Relaxed structures: Fm-3m LiH(100) on Pm-3m SrTiO3(100)

2 cells of LiH(100) on 1 of SrTiO3(100), with [010] along [010]; the film is strained by −2.2% and −2.2% in the plane and +1.0% along its normal. The learned potential PET-MAD placed the film on the substrate, for up to three pairs of terminations. DFT then relaxed up to 6 Å on each side of the interface, with the rest of the substrate held and the rest of the film rigid, and the same atoms of each slab alone.

The interface (18 H, 18 Li, 15 O, 5 Sr and 5 Ti atoms), relaxed in r2SCAN+rVV10:
61
Lattice="3.902 0 0 0 3.902 0 0 0 50.4" pbc="T T F"
O 1.948 1.948 7.354
Sr 0.004 0.002 7.563
O 3.901 1.949 9.3
Ti 1.952 1.952 9.255
O 1.95 3.9 9.299
Sr 0.002 0.001 11.308
O 1.95 1.949 11.266
O 1.951 0 13.201
O 0 1.951 13.201
Ti 1.951 1.951 13.201
Sr 0 0 15.152
O 1.951 1.951 15.152
O 1.951 0 17.103
O 0 1.951 17.103
Ti 1.951 1.951 17.103
Sr 0 0 19.054
O 1.951 1.951 19.054
O 1.96 0.009 20.998
Ti 1.927 1.927 20.988
O 0.01 1.96 20.998
O 1.97 1.969 22.946
Sr 3.874 3.873 23.027
Ti 1.894 1.893 24.829
O 1.966 0.022 24.902
O 0.023 1.965 24.902
H 1.961 1.959 26.796
Li 3.896 1.96 26.95
Li 1.961 3.895 26.95
H 0.009 0.007 27.196
Li 0.006 0.005 29.026
H 1.958 0.003 29.061
H 0.005 1.956 29.061
Li 1.955 1.954 29.138
H 0.006 0.004 31.092
Li 1.957 0.004 31.083
Li 0.005 1.955 31.083
H 1.956 1.955 31.079
Li 0.006 0.004 33.094
H 1.957 0.004 33.094
H 0.006 1.955 33.094
Li 1.957 1.955 33.094
H 0.006 0.004 35.11
Li 1.957 0.004 35.11
Li 0.006 1.955 35.11
H 1.957 1.955 35.11
Li 0.006 0.004 37.126
H 1.957 0.004 37.126
H 0.006 1.955 37.126
Li 1.957 1.955 37.126
H 0.006 0.004 39.142
Li 1.957 0.004 39.142
Li 0.006 1.955 39.142
H 1.957 1.955 39.142
Li 0.006 0.004 41.137
H 1.96 0.005 41.136
H 0.009 1.956 41.136
Li 1.957 1.955 41.137
H 0.01 0.004 43.135
Li 1.961 0.004 43.073
Li 0.009 1.955 43.073
H 1.961 1.956 43.135

The strained slab of Fm-3m LiH(100) alone (18 H and 18 Li atoms), relaxed in r2SCAN+rVV10:
36
Lattice="3.902 0 0 0 3.902 0 0 0 30.24" pbc="T T F"
H 0.007 0.003 7.092
Li 1.959 0.003 7.137
Li 0.008 1.954 7.137
H 1.959 1.954 7.092
Li 0.006 0.003 9.091
H 1.958 0.003 9.095
H 0.007 1.954 9.095
Li 1.957 1.954 9.091
H 0.005 0.003 11.093
Li 1.956 0.003 11.091
Li 0.005 1.954 11.091
H 1.956 1.954 11.093
Li 0.004 0.003 13.085
H 1.955 0.003 13.085
H 0.004 1.954 13.085
Li 1.955 1.954 13.085
H 0.004 0.003 15.101
Li 1.955 0.003 15.101
Li 0.004 1.954 15.101
H 1.955 1.954 15.101
Li 0.004 0.003 17.117
H 1.955 0.003 17.117
H 0.004 1.954 17.117
Li 1.955 1.954 17.117
H 0.004 0.003 19.133
Li 1.955 0.003 19.133
Li 0.004 1.954 19.133
H 1.955 1.954 19.133
Li 0.004 0.003 21.128
H 1.958 0.004 21.127
H 0.007 1.955 21.127
Li 1.956 1.954 21.128
H 0.008 0.003 23.126
Li 1.959 0.002 23.064
Li 0.008 1.953 23.064
H 1.959 1.954 23.126

The interface (18 H, 18 Li, 15 O, 5 Sr and 5 Ti atoms), relaxed in r2SCAN+rVV10:
61
Lattice="3.902 0 0 0 3.902 0 0 0 50.4" pbc="T T F"
O 1.989 0.035 7.164
O 0.046 1.979 7.17
Ti 1.89 1.905 7.258
Sr 3.867 3.886 8.998
O 1.97 1.957 9.099
O 1.979 0.001 11.05
O 0.022 1.952 11.049
Ti 1.908 1.948 11.066
Sr 0 0 12.988
O 1.951 1.951 12.988
O 1.951 0 14.939
O 0 1.951 14.939
Ti 1.951 1.951 14.939
Sr 0 0 16.89
O 1.951 1.951 16.89
O 1.951 0 18.841
O 0 1.951 18.841
Ti 1.951 1.951 18.841
Sr 0 0.003 20.746
O 1.951 1.951 20.782
O 1.952 0 22.736
O 0.001 1.951 22.736
Ti 1.951 1.958 22.772
Sr 0.001 0.005 24.506
O 1.952 1.952 24.682
Li 1.953 1.957 26.599
H 1.954 0.007 27.062
H 0.002 1.959 27.061
Li 0.003 0.008 27.479
H 0.002 0.01 29.264
Li 1.953 0.01 29.26
Li 0.002 1.961 29.261
H 1.953 1.961 29.304
Li 1.953 1.962 31.247
Li 0.002 0.011 31.281
H 1.953 0.011 31.261
H 0.002 1.962 31.261
H 0.002 0.012 33.263
Li 1.953 0.012 33.263
Li 0.002 1.963 33.263
H 1.953 1.963 33.263
Li 0.002 0.012 35.279
H 1.953 0.012 35.279
H 0.002 1.963 35.279
Li 1.953 1.963 35.279
H 0.002 0.012 37.295
Li 1.953 0.012 37.295
Li 0.002 1.963 37.295
H 1.953 1.963 37.295
Li 0.002 0.012 39.311
H 1.953 0.012 39.311
H 0.002 1.963 39.311
Li 1.953 1.963 39.311
H 0.005 0.013 41.305
Li 1.953 0.012 41.306
Li 0.002 1.963 41.306
H 1.956 1.964 41.305
Li 0.006 0.011 43.243
Li 1.957 1.963 43.243
H 1.957 0.012 43.304
H 0.006 1.963 43.304
